Relaxed point defects in Ta5Si3 (I4/mcm)

Each is one defect in a periodic cell, named by the atoms that it adds and removes. Nearby atoms may have rearranged, and its site needn't be the most stable one. Unless it was free, the lattice is the bulk crystal's, which may come from another functional.

Sr in place of one Ta atom (Si18SrTa29), relaxed in r2SCAN:
48
Lattice="0 9.9574 0 -9.9574 0 0 4.9787 -4.9787 7.6413" pbc="T T T"
Ta -2.185 0.744 0.002
Si -6.411 1.577 0.002
Sr -9.028 2.296 0.003
Ta -4.164 2.817 0.002
Si -1.65 3.368 0.001
Ta -7.059 4.335 0.001
Ta -2.773 5.727 0.002
Si -8.311 6.643 0.002
Ta -5.731 7.151 0.002
Ta -0.735 7.789 0.002
Si -3.3 8.285 0.002
Ta -7.75 9.185 0.002
Ta -4.92 -0.055 1.281
Si -0.007 -0.005 1.319
Si -4.945 4.987 1.274
Ta -0.015 5.06 1.292
Ta -5.774 2.795 2.46
Ta -7.181 5.727 2.54
Si -1.67 6.642 2.549
Ta -4.237 7.164 2.526
Si -6.635 8.304 2.508
Ta -2.204 -0.754 2.563
Ta -7.773 0.724 2.577
Si -3.353 1.653 2.557
Ta -2.77 4.235 2.563
Ta 0.729 7.765 2.567
Ta -0.787 2.162 2.674
Si 1.605 3.333 2.738
Ta -5.021 0.02 3.806
Si -4.984 4.948 3.784
Ta -0.043 4.999 3.839
Si -0.005 -0.031 3.861
Si -3.374 -1.645 4.908
Ta -5.766 -2.816 4.972
Ta 2.209 -0.743 5.082
Ta -2.202 0.748 5.104
Si 3.31 1.663 5.097
Ta 0.742 2.185 5.119
Ta -4.25 2.787 5.078
Si -1.656 3.325 5.137
Ta 2.774 4.225 5.082
Ta -2.793 5.703 5.068
Si 1.625 6.632 5.088
Ta -0.795 -2.184 5.185
Si -4.985 4.974 6.326
Si 0.034 0.008 6.371
Ta -4.994 0.082 6.353
Ta 0.059 4.923 6.364

Sr in place of one Si atom (Si17SrTa30), relaxed in r2SCAN:
48
Lattice="0 9.9574 0 -9.9574 0 0 4.9787 -4.9787 7.6413" pbc="T T T"
Ta -2.165 0.756 0
Si -6.583 1.683 0
Ta -9.203 2.162 0
Ta -4.223 2.814 0
Si -1.661 3.318 0
Ta -7.192 4.137 0
Ta -2.817 5.733 0
Sr -8.13 6.806 0
Ta -5.542 7.234 0
Ta -0.842 7.744 0
Si -3.296 8.353 0
Ta -7.702 9.394 0
Ta -4.967 0.012 1.271
Si 0.012 -0.037 1.278
Ta -0.057 4.921 1.28
Si -5.016 4.991 1.278
Ta -2.183 -0.759 2.538
Si -3.338 1.641 2.529
Ta -0.751 2.174 2.534
Ta -5.737 2.796 2.538
Si 1.64 3.316 2.543
Ta -2.805 4.227 2.534
Si -1.663 6.619 2.543
Si -6.649 8.287 2.482
Ta -7.775 0.758 2.576
Ta -4.22 7.161 2.576
Ta -7.167 5.675 2.664
Ta 0.697 7.769 2.664
Ta -4.983 -0.005 3.824
Si 0.003 0.003 3.821
Si -4.976 4.982 3.821
Ta -0.005 4.974 3.818
Ta -2.188 0.697 4.978
Ta -4.282 2.791 4.978
Ta -5.73 -2.805 5.108
Ta -0.759 -2.183 5.104
Si -3.339 -1.663 5.098
Ta 2.174 -0.751 5.108
Si 3.316 1.64 5.098
Ta 0.758 2.183 5.066
Ta 2.796 4.22 5.104
Ta -2.796 5.737 5.066
Si 1.641 6.62 5.113
Si -1.671 3.308 5.159
Ta -5.036 -0.057 6.361
Si -0.037 0.012 6.363
Si -4.966 4.941 6.363
Ta 0.012 4.991 6.371
